Relaxed crystal structures

AgSc5S8 (F-43m), relaxed in r2SCAN:
{"group": "F-43m", "cell": {"a": 10.731}, "sites": [["Ag", "4a", 0, 0, 0], ["Sc", "4c", 0.25, 0.25, 0.25], ["Sc", "16e", 0.6299, 0.6299, 0.6299], ["S", "16e", 0.3828, 0.3828, 0.3828], ["S", "16e", 0.8654, 0.8654, 0.8654]]}

La5AgS8 (I-4), relaxed in r2SCAN:
{"group": "I-4", "cell": {"a": 8.705, "c": 8.793}, "sites": [["Ag", "2a", 0, 0, 0], ["La", "2c", 0, 0.5, 0.25], ["La", "8g", 0.1331, 0.2508, 0.6322], ["S", "8g", 0.0677, 0.319, 0.9534], ["S", "8g", 0.0773, 0.1829, 0.3165]]}

AgIn5S8 (F-43m), relaxed in r2SCAN:
{"group": "F-43m", "cell": {"a": 10.882}, "sites": [["Ag", "4a", 0, 0, 0], ["In", "4c", 0.25, 0.25, 0.25], ["In", "16e", 0.6309, 0.6309, 0.6309], ["S", "16e", 0.3839, 0.3839, 0.3839], ["S", "16e", 0.8676, 0.8676, 0.8676]]}

AgIn5S8 (Pmma), no spin, relaxed in r2SCAN:
{"group": "Pmma", "cell": {"a": 7.687, "b": 7.704, "c": 10.91}, "sites": [["Ag", "2e", 0.25, 0, 0.6215], ["In", "2f", 0.25, 0.5, 0.8723], ["In", "2a", 0, 0, 0], ["In", "2d", 0, 0.5, 0.5], ["In", "4k", 0.25, 0.239, 0.2548], ["S", "4i", 0.0152, 0, 0.2348], ["S", "4j", 0.5171, 0.5, 0.7459], ["S", "4k", 0.25, 0.2387, 0.0073], ["S", "4k", 0.25, 0.2706, 0.4884]]}

AgInSnS4 (Imma), relaxed in r2SCAN:
{"group": "Imma", "cell": {"a": 7.65, "b": 7.657, "c": 10.825}, "sites": [["Ag", "4e", 0, 0.25, 0.6177], ["In", "4a", 0, 0, 0], ["Sn", "4c", 0.25, 0.25, 0.25], ["S", "8h", 0, 0.0186, 0.2457], ["S", "8i", 0.2324, 0.25, 0.014]]}

AgAl5S8 (F-43m), relaxed in r2SCAN:
{"group": "F-43m", "cell": {"a": 10.12}, "sites": [["Ag", "4a", 0, 0, 0], ["Al", "4c", 0.25, 0.25, 0.25], ["Al", "16e", 0.6318, 0.6318, 0.6318], ["S", "16e", 0.3832, 0.3832, 0.3832], ["S", "16e", 0.8632, 0.8632, 0.8632]]}

AgCuIn2Sn2S8 (Imm2), relaxed in r2SCAN:
{"group": "Imm2", "cell": {"a": 7.56, "b": 7.547, "c": 10.67}, "sites": [["Ag", "2a", 0, 0, 0], ["Cu", "2b", 0, 0.5, 0.2332], ["In", "4d", 0, 0.2488, 0.6172], ["Sn", "4c", 0.25, 0, 0.3679], ["S", "4c", 0.2437, 0, 0.6101], ["S", "4c", 0.267, 0, 0.1305], ["S", "4d", 0, 0.2427, 0.3669], ["S", "4d", 0, 0.2672, 0.8636]]}

AgGaAl4S8 (P-42m), relaxed in r2SCAN:
{"group": "P-42m", "cell": {"a": 5.198, "c": 11.251}, "sites": [["Ag", "1a", 0, 0, 0], ["Ga", "1b", 0.5, 0.5, 0.5], ["Al", "4m", 0, 0.5, 0.2605], ["S", "4n", 0.2408, 0.2408, 0.3871], ["S", "4n", 0.2595, 0.2595, 0.8501]]}

AgAlSnS4 (I-4), relaxed in r2SCAN:
{"group": "I-4", "cell": {"a": 5.787, "c": 10.107}, "sites": [["Ag", "2a", 0, 0, 0], ["Al", "2c", 0, 0.5, 0.25], ["Sn", "2b", 0, 0, 0.5], ["S", "8g", 0.2292, 0.2493, 0.3603]]}

AgInSiS4 (I-4), relaxed in r2SCAN:
{"group": "I-4", "cell": {"a": 5.912, "c": 9.697}, "sites": [["Ag", "2a", 0, 0, 0], ["In", "2b", 0, 0, 0.5], ["Si", "2c", 0, 0.5, 0.25], ["S", "8g", 0.2177, 0.2729, 0.3575]]}

AgGaGeS4 (P1), relaxed in r2SCAN:
{"group": "P1", "cell": {"a": 6.899, "b": 6.911, "c": 11.953, "alpha": 75.66, "beta": 82.72, "gamma": 61.04}, "sites": [["Ag", "1a", 0, 0, 0], ["Ag", "1a", 0.1475, 0.41, 0.5028], ["Ag", "1a", 0.4843, 0.6669, 0.6721], ["Ga", "1a", 0.0624, 0.5314, 0.815], ["Ga", "1a", 0.3152, 0.2921, 0.0853], ["Ga", "1a", 0.8299, 0.0218, 0.5853], ["Ge", "1a", 0.0685, 0.0313, 0.3056], ["Ge", "1a", 0.5555, 1.0084, 0.8563], ["Ge", "1a", 0.5685, 0.9964, 0.3509], ["S", "1a", 0.0012, 0.2461, 0.1299], ["S", "1a", 0.1302, 0.6721, 0.6268], ["S", "1a", 0.1995, 0.1545, 0.8178], ["S", "1a", 0.2187, 0.6043, 0.9428], ["S", "1a", 0.4198, 0.3404, 0.2461], ["S", "1a", 0.4258, 0.7774, 0.3336], ["S", "1a", 0.5178, 0.0176, 0.537], ["S", "1a", 0.6221, 0.9882, 0.0358], ["S", "1a", 0.6923, 0.6507, 0.8415], ["S", "1a", 0.72, 0.1944, 0.7369], ["S", "1a", 0.9111, 0.251, 0.4355], ["S", "1a", 0.9321, 0.788, 0.3175]]}

AgGaGeS4 (I-4), no spin, relaxed in r2SCAN:
{"group": "I-4", "cell": {"a": 5.735, "c": 9.675}, "sites": [["Ag", "2a", 0, 0, 0], ["Ga", "2b", 0, 0, 0.5], ["Ge", "2c", 0, 0.5, 0.25], ["S", "8g", 0.2189, 0.2434, 0.3646]]}
